Relaxed structures from a DFT study of CH3Cl adsorbed on bare Cu(111)

They can include metastable forms and reference structures, such as a clean host or a free molecule. Learned potentials proposed many of the starting structures, and made any amorphous part.

A slab (1 C, 1 Cl, 64 Cu and 3 H atoms), relaxed in r2SCAN+rVV10 with the first 32 atoms held:
69
Lattice="10.07 0 0 -5.035 8.7209 0 0 0 23" pbc="T T F"
Cu 0 1.454 5
Cu 2.518 1.454 5
Cu 5.035 1.454 5
Cu 7.553 1.454 5
Cu -1.259 3.634 5
Cu 1.259 3.634 5
Cu 3.776 3.634 5
Cu 6.294 3.634 5
Cu -2.518 5.814 5
Cu 0 5.814 5
Cu 2.518 5.814 5
Cu 5.035 5.814 5
Cu -3.776 7.994 5
Cu -1.259 7.994 5
Cu 1.259 7.994 5
Cu 3.776 7.994 5
Cu 1.259 0.727 7.056
Cu 3.776 0.727 7.056
Cu 6.294 0.727 7.056
Cu 8.811 0.727 7.056
Cu 0 2.907 7.056
Cu 2.518 2.907 7.056
Cu 5.035 2.907 7.056
Cu 7.553 2.907 7.056
Cu -1.259 5.087 7.056
Cu 1.259 5.087 7.056
Cu 3.776 5.087 7.056
Cu 6.294 5.087 7.056
Cu -2.518 7.267 7.056
Cu 0 7.267 7.056
Cu 2.518 7.267 7.056
Cu 5.035 7.267 7.056
Cu 2.481 0.022 9.097
Cu 5 0.021 9.095
Cu 7.515 0.022 9.096
Cu 10.03 0.021 9.091
Cu 1.221 2.201 9.096
Cu 3.74 2.201 9.099
Cu 6.258 2.2 9.094
Cu 8.774 2.198 9.089
Cu -0.035 4.381 9.089
Cu 2.481 4.383 9.096
Cu 4.998 4.381 9.097
Cu 7.514 4.394 9.115
Cu -1.306 6.558 9.115
Cu 1.225 6.564 9.089
Cu 3.738 6.564 9.092
Cu 6.266 6.556 9.118
Cu -0.048 1.481 11.13
Cu 2.47 1.484 11.13
Cu 4.99 1.48 11.132
Cu 7.508 1.48 11.128
Cu -1.293 3.645 11.105
Cu 6.239 3.647 11.117
Cu 1.216 3.659 11.127
Cu 3.726 3.66 11.13
Cu -0.027 5.837 11.105
Cu 2.47 5.842 11.13
Cu 4.969 5.84 11.115
Cu -3.832 8.039 11.114
Cu -1.298 8.035 11.117
Cu 1.214 8.02 11.128
Cu 3.727 8.023 11.127
Cu -2.562 5.84 11.213
Cl -2.686 5.923 13.725
H -1.334 4 13.991
H -0.372 5.51 13.998
C -1.269 5.019 14.367
H -1.333 5.054 15.45

A slab (1 C, 1 Cl, 64 Cu and 3 H atoms), relaxed in r2SCAN+rVV10 with the first 32 atoms held:
69
Lattice="10.07 0 0 -5.035 8.7209 0 0 0 23" pbc="T T F"
Cu 0 1.454 5
Cu 2.518 1.454 5
Cu 5.035 1.454 5
Cu 7.553 1.454 5
Cu -1.259 3.634 5
Cu 1.259 3.634 5
Cu 3.776 3.634 5
Cu 6.294 3.634 5
Cu -2.518 5.814 5
Cu 0 5.814 5
Cu 2.518 5.814 5
Cu 5.035 5.814 5
Cu -3.776 7.994 5
Cu -1.259 7.994 5
Cu 1.259 7.994 5
Cu 3.776 7.994 5
Cu 1.259 0.727 7.056
Cu 3.776 0.727 7.056
Cu 6.294 0.727 7.056
Cu 8.811 0.727 7.056
Cu 0 2.907 7.056
Cu 2.518 2.907 7.056
Cu 5.035 2.907 7.056
Cu 7.553 2.907 7.056
Cu -1.259 5.087 7.056
Cu 1.259 5.087 7.056
Cu 3.776 5.087 7.056
Cu 6.294 5.087 7.056
Cu -2.518 7.267 7.056
Cu 0 7.267 7.056
Cu 2.518 7.267 7.056
Cu 5.035 7.267 7.056
Cu 2.478 0.022 9.09
Cu 4.999 0.022 9.095
Cu 7.518 0.022 9.095
Cu 10.033 0.022 9.095
Cu 1.222 2.201 9.094
Cu 3.739 2.201 9.097
Cu 6.257 2.201 9.099
Cu 8.776 2.199 9.094
Cu -0.037 4.393 9.116
Cu 2.482 4.381 9.094
Cu 4.998 4.383 9.096
Cu 7.515 4.38 9.091
Cu -1.285 6.557 9.115
Cu 1.212 6.557 9.117
Cu 3.741 6.564 9.091
Cu 6.255 6.565 9.088
Cu -0.046 1.479 11.127
Cu 2.471 1.479 11.131
Cu 4.988 1.484 11.131
Cu 7.506 1.481 11.133
Cu -1.317 3.648 11.112
Cu 1.224 3.647 11.117
Cu 3.734 3.659 11.129
Cu 6.244 3.66 11.131
Cu -2.583 5.838 11.104
Cu 2.492 5.838 11.112
Cu 4.99 5.842 11.129
Cu -3.824 8.022 11.125
Cu -1.314 8.038 11.111
Cu 1.219 8.037 11.117
Cu 3.733 8.021 11.127
Cu -0.047 5.842 11.214
Cl 0.085 5.843 13.729
H -2.132 5.058 13.979
H -2.04 6.846 14.002
C -1.597 5.922 14.364
H -1.529 5.904 15.448

A slab (1 C, 1 Cl, 64 Cu and 3 H atoms), relaxed in r2SCAN+rVV10 with the first 32 atoms held:
69
Lattice="10.07 0 0 -5.035 8.7209 0 0 0 23" pbc="T T F"
Cu 0 1.454 5
Cu 2.518 1.454 5
Cu 5.035 1.454 5
Cu 7.553 1.454 5
Cu -1.259 3.634 5
Cu 1.259 3.634 5
Cu 3.776 3.634 5
Cu 6.294 3.634 5
Cu -2.518 5.814 5
Cu 0 5.814 5
Cu 2.518 5.814 5
Cu 5.035 5.814 5
Cu -3.776 7.994 5
Cu -1.259 7.994 5
Cu 1.259 7.994 5
Cu 3.776 7.994 5
Cu 1.259 0.727 7.056
Cu 3.776 0.727 7.056
Cu 6.294 0.727 7.056
Cu 8.811 0.727 7.056
Cu 0 2.907 7.056
Cu 2.518 2.907 7.056
Cu 5.035 2.907 7.056
Cu 7.553 2.907 7.056
Cu -1.259 5.087 7.056
Cu 1.259 5.087 7.056
Cu 3.776 5.087 7.056
Cu 6.294 5.087 7.056
Cu -2.518 7.267 7.056
Cu 0 7.267 7.056
Cu 2.518 7.267 7.056
Cu 5.035 7.267 7.056
Cu 2.489 0.015 9.115
Cu 4.987 0.015 9.115
Cu 7.516 0.022 9.092
Cu 10.032 0.023 9.094
Cu 1.218 2.202 9.089
Cu 3.739 2.203 9.091
Cu 6.261 2.203 9.09
Cu 8.774 2.202 9.096
Cu -0.038 4.381 9.094
Cu 2.48 4.382 9.097
Cu 4.998 4.382 9.099
Cu 7.516 4.379 9.092
Cu -1.297 6.573 9.117
Cu 1.222 6.561 9.095
Cu 3.739 6.563 9.097
Cu 6.256 6.563 9.096
Cu -0.048 1.482 11.125
Cu 2.464 1.499 11.107
Cu 4.995 1.498 11.104
Cu 7.506 1.481 11.128
Cu -1.305 3.658 11.128
Cu 1.211 3.66 11.131
Cu 3.728 3.664 11.13
Cu 6.247 3.66 11.131
Cu -2.575 5.825 11.112
Cu -0.038 5.827 11.117
Cu 2.474 5.839 11.129
Cu 4.984 5.839 11.131
Cu -3.84 8.019 11.118
Cu 1.229 8.021 11.115
Cu 3.729 8.022 11.131
Cu -1.306 8.023 11.213
Cl -1.369 7.907 13.728
H 5.194 0.979 13.943
H 3.49 1.523 14.052
C 4.214 0.776 14.368
H 4.254 0.687 15.45

A slab (1 C, 1 Cl, 64 Cu and 3 H atoms), relaxed in r2SCAN+rVV10 with the first 32 atoms held:
69
Lattice="10.07 0 0 -5.035 8.7209 0 0 0 23" pbc="T T F"
Cu 0 1.454 5
Cu 2.518 1.454 5
Cu 5.035 1.454 5
Cu 7.553 1.454 5
Cu -1.259 3.634 5
Cu 1.259 3.634 5
Cu 3.776 3.634 5
Cu 6.294 3.634 5
Cu -2.518 5.814 5
Cu 0 5.814 5
Cu 2.518 5.814 5
Cu 5.035 5.814 5
Cu -3.776 7.994 5
Cu -1.259 7.994 5
Cu 1.259 7.994 5
Cu 3.776 7.994 5
Cu 1.259 0.727 7.056
Cu 3.776 0.727 7.056
Cu 6.294 0.727 7.056
Cu 8.811 0.727 7.056
Cu 0 2.907 7.056
Cu 2.518 2.907 7.056
Cu 5.035 2.907 7.056
Cu 7.553 2.907 7.056
Cu -1.259 5.087 7.056
Cu 1.259 5.087 7.056
Cu 3.776 5.087 7.056
Cu 6.294 5.087 7.056
Cu -2.518 7.267 7.056
Cu 0 7.267 7.056
Cu 2.518 7.267 7.056
Cu 5.035 7.267 7.056
Cu 2.481 0.022 9.095
Cu 5.001 0.021 9.093
Cu 7.516 0.021 9.094
Cu 10.031 0.021 9.091
Cu 1.222 2.201 9.097
Cu 3.74 2.201 9.099
Cu 6.258 2.198 9.09
Cu 8.774 2.198 9.089
Cu -0.035 4.382 9.092
Cu 2.481 4.382 9.097
Cu 4.997 4.383 9.094
Cu 7.515 4.394 9.114
Cu -1.305 6.557 9.117
Cu 1.223 6.563 9.093
Cu 3.739 6.563 9.094
Cu 6.266 6.557 9.118
Cu -0.048 1.481 11.13
Cu 2.47 1.485 11.132
Cu 4.99 1.481 11.132
Cu 7.507 1.478 11.125
Cu -1.294 3.645 11.105
Cu 6.237 3.646 11.105
Cu 1.215 3.659 11.13
Cu 3.728 3.66 11.132
Cu -0.029 5.837 11.117
Cu 2.471 5.841 11.131
Cu 4.972 5.837 11.119
Cu -3.829 8.04 11.113
Cu -1.299 8.038 11.113
Cu 1.214 8.021 11.126
Cu 3.728 8.022 11.125
Cu -2.563 5.838 11.213
Cl -2.582 5.983 13.727
H 6.788 3.74 14.005
H -1.499 3.896 13.985
C -2.429 4.309 14.367
H -2.424 4.381 15.451

A slab (1 C, 1 Cl, 64 Cu and 3 H atoms), relaxed in rev-vdW-DF2 with the first 32 atoms held:
69
Lattice="10.204 0 0 -5.102 8.8369 0 0 0 23.3059" pbc="T T F"
Cu 0 1.473 5.066
Cu 2.551 1.473 5.066
Cu 5.102 1.473 5.066
Cu 7.653 1.473 5.066
Cu -1.276 3.682 5.066
Cu 1.276 3.682 5.066
Cu 3.826 3.682 5.066
Cu 6.378 3.682 5.066
Cu -2.551 5.891 5.066
Cu 0 5.891 5.066
Cu 2.551 5.891 5.066
Cu 5.102 5.891 5.066
Cu -3.826 8.1 5.066
Cu -1.276 8.1 5.066
Cu 1.276 8.1 5.066
Cu 3.826 8.1 5.066
Cu 1.276 0.737 7.15
Cu 3.826 0.737 7.15
Cu 6.378 0.737 7.15
Cu 8.928 0.737 7.15
Cu 0 2.946 7.15
Cu 2.551 2.946 7.15
Cu 5.102 2.946 7.15
Cu 7.653 2.946 7.15
Cu -1.276 5.155 7.15
Cu 1.276 5.155 7.15
Cu 3.826 5.155 7.15
Cu 6.378 5.155 7.15
Cu -2.551 7.364 7.15
Cu 0 7.364 7.15
Cu 2.552 7.364 7.15
Cu 5.102 7.364 7.15
Cu 2.527 0.013 9.231
Cu 5.06 0.014 9.233
Cu 7.62 0.02 9.212
Cu 10.169 0.021 9.208
Cu 1.239 2.229 9.207
Cu 3.794 2.23 9.21
Cu 6.347 2.229 9.213
Cu 8.895 2.229 9.214
Cu -0.034 4.436 9.21
Cu 2.517 4.437 9.216
Cu 5.069 4.438 9.217
Cu 7.62 4.436 9.214
Cu 1.244 6.647 9.213
Cu 3.793 6.647 9.216
Cu 6.344 6.646 9.213
Cu -1.309 6.657 9.234
Cu -0.041 1.497 11.274
Cu 2.504 1.512 11.252
Cu 5.065 1.51 11.262
Cu 7.614 1.497 11.276
Cu -1.315 3.703 11.276
Cu 1.235 3.704 11.278
Cu 3.785 3.708 11.279
Cu 6.337 3.705 11.28
Cu -2.6 5.904 11.266
Cu -0.03 5.901 11.261
Cu 2.514 5.912 11.278
Cu 5.059 5.914 11.28
Cu -3.883 8.124 11.259
Cu 1.25 8.121 11.265
Cu 3.787 8.125 11.279
Cu -1.317 8.126 11.352
Cl -1.227 8.001 13.967
H 1.815 0.326 14.242
H 3.235 1.438 14.26
C 2.83 0.487 14.621
H 2.868 0.42 15.712

A slab (1 C, 1 Cl, 64 Cu and 3 H atoms), relaxed in vdW-DF2 with the first 32 atoms held:
69
Lattice="10.6168 0 0 -5.3084 9.1944 0 0 0 24.2489" pbc="T T F"
Cu 0 1.533 5.271
Cu 2.655 1.533 5.271
Cu 5.308 1.533 5.271
Cu 7.963 1.533 5.271
Cu -1.327 3.831 5.271
Cu 1.327 3.831 5.271
Cu 3.981 3.831 5.271
Cu 6.636 3.831 5.271
Cu -2.655 6.13 5.271
Cu 0 6.13 5.271
Cu 2.655 6.13 5.271
Cu 5.308 6.13 5.271
Cu -3.981 8.428 5.271
Cu -1.327 8.428 5.271
Cu 1.327 8.428 5.271
Cu 3.981 8.428 5.271
Cu 1.327 0.766 7.439
Cu 3.981 0.766 7.439
Cu 6.636 0.766 7.439
Cu 9.289 0.766 7.439
Cu 0 3.065 7.439
Cu 2.655 3.065 7.439
Cu 5.308 3.065 7.439
Cu 7.963 3.065 7.439
Cu -1.327 5.363 7.439
Cu 1.327 5.363 7.439
Cu 3.981 5.363 7.439
Cu 6.636 5.363 7.439
Cu -2.655 7.662 7.439
Cu 0 7.662 7.439
Cu 2.655 7.662 7.439
Cu 5.308 7.662 7.439
Cu 2.635 0.01 9.596
Cu 5.281 0.009 9.595
Cu 7.941 0.014 9.585
Cu 10.593 0.014 9.585
Cu 1.301 2.313 9.582
Cu 3.959 2.313 9.581
Cu 6.616 2.313 9.582
Cu 9.267 2.311 9.588
Cu -0.023 4.609 9.585
Cu 2.631 4.611 9.588
Cu 5.286 4.611 9.588
Cu 7.94 4.609 9.585
Cu -1.35 6.914 9.598
Cu 1.305 6.909 9.587
Cu 3.958 6.909 9.588
Cu 6.612 6.909 9.587
Cu -0.022 1.546 11.743
Cu 7.94 1.546 11.743
Cu 2.627 1.556 11.724
Cu 5.29 1.554 11.723
Cu -1.349 3.843 11.743
Cu 1.304 3.843 11.744
Cu 3.958 3.845 11.742
Cu 6.612 3.843 11.743
Cu -2.682 6.135 11.732
Cu -0.017 6.134 11.733
Cu 2.633 6.142 11.743
Cu 5.284 6.142 11.743
Cu -4.012 8.441 11.735
Cu 1.312 8.441 11.735
Cu 3.958 8.442 11.744
Cu -1.35 8.441 11.774
H 4.945 1.326 14.932
H 3.157 1.417 14.943
Cl -1.37 8.345 14.9
C 4.031 0.925 15.36
H 4.04 0.978 16.443

A slab (1 C, 1 Cl, 64 Cu and 3 H atoms), relaxed in RPBE with the first 32 atoms held:
69
Lattice="10.3882 0 0 -5.1941 8.9965 0 0 0 23.7268" pbc="T T F"
Cu 0 1.5 5.158
Cu 2.598 1.5 5.158
Cu 5.194 1.5 5.158
Cu 7.792 1.5 5.158
Cu -1.299 3.749 5.158
Cu 1.299 3.749 5.158
Cu 3.895 3.749 5.158
Cu 6.493 3.749 5.158
Cu -2.598 5.998 5.158
Cu 0 5.998 5.158
Cu 2.598 5.998 5.158
Cu 5.194 5.998 5.158
Cu -3.895 8.247 5.158
Cu -1.299 8.247 5.158
Cu 1.299 8.247 5.158
Cu 3.895 8.247 5.158
Cu 1.299 0.75 7.279
Cu 3.895 0.75 7.279
Cu 6.493 0.75 7.279
Cu 9.089 0.75 7.279
Cu 0 2.999 7.279
Cu 2.598 2.999 7.279
Cu 5.194 2.999 7.279
Cu 7.792 2.999 7.279
Cu -1.299 5.248 7.279
Cu 1.299 5.248 7.279
Cu 3.895 5.248 7.279
Cu 6.493 5.248 7.279
Cu -2.598 7.497 7.279
Cu 0 7.497 7.279
Cu 2.598 7.497 7.279
Cu 5.194 7.497 7.279
Cu 2.562 0.02 9.379
Cu 5.16 0.02 9.379
Cu 7.757 0.02 9.38
Cu 10.354 0.02 9.38
Cu 1.264 2.269 9.38
Cu 3.861 2.269 9.379
Cu 6.458 2.269 9.379
Cu 9.055 2.269 9.38
Cu -0.035 4.518 9.38
Cu 2.562 4.518 9.38
Cu 5.159 4.518 9.38
Cu 7.757 4.518 9.38
Cu -1.333 6.767 9.38
Cu 1.264 6.767 9.381
Cu 3.861 6.767 9.38
Cu 6.458 6.767 9.38
Cu -0.042 1.523 11.472
Cu 2.556 1.523 11.472
Cu 5.152 1.524 11.47
Cu 7.749 1.524 11.472
Cu -1.341 3.772 11.472
Cu 1.257 3.772 11.472
Cu 3.854 3.772 11.472
Cu 6.45 3.772 11.472
Cu -2.639 6.022 11.472
Cu -0.042 6.021 11.473
Cu 2.556 6.021 11.472
Cu 5.153 6.021 11.472
Cu -3.937 8.271 11.472
Cu -1.341 8.271 11.471
Cu 1.257 8.272 11.472
Cu 3.854 8.271 11.472
H 4.3 0.427 15.702
H 5.995 1.021 15.805
C 5.234 0.388 16.271
Cl 0.636 7.684 16.267
H 5.065 0.69 17.31

The free adsorbate (1 C, 1 Cl and 3 H atoms), relaxed in rev-vdW-DF2:
5
pbc="F F F"
C 0.051 0.123 0.073
H 0.059 0.96 -0.631
H -0.62 0.332 0.91
H 1.063 -0.084 0.433
Cl -0.552 -1.332 -0.785

The free adsorbate (1 C, 1 Cl and 3 H atoms), relaxed in vdW-DF2:
5
pbc="F F F"
C 0.056 0.135 0.08
H 0.06 0.959 -0.626
H -0.615 0.334 0.908
H 1.058 -0.08 0.433
Cl -0.559 -1.348 -0.795

The free adsorbate (1 C, 1 Cl and 3 H atoms), relaxed in RPBE:
5
pbc="F F F"
C 0.052 0.125 0.073
H 0.059 0.962 -0.631
H -0.62 0.333 0.912
H 1.064 -0.083 0.434
Cl -0.554 -1.336 -0.788
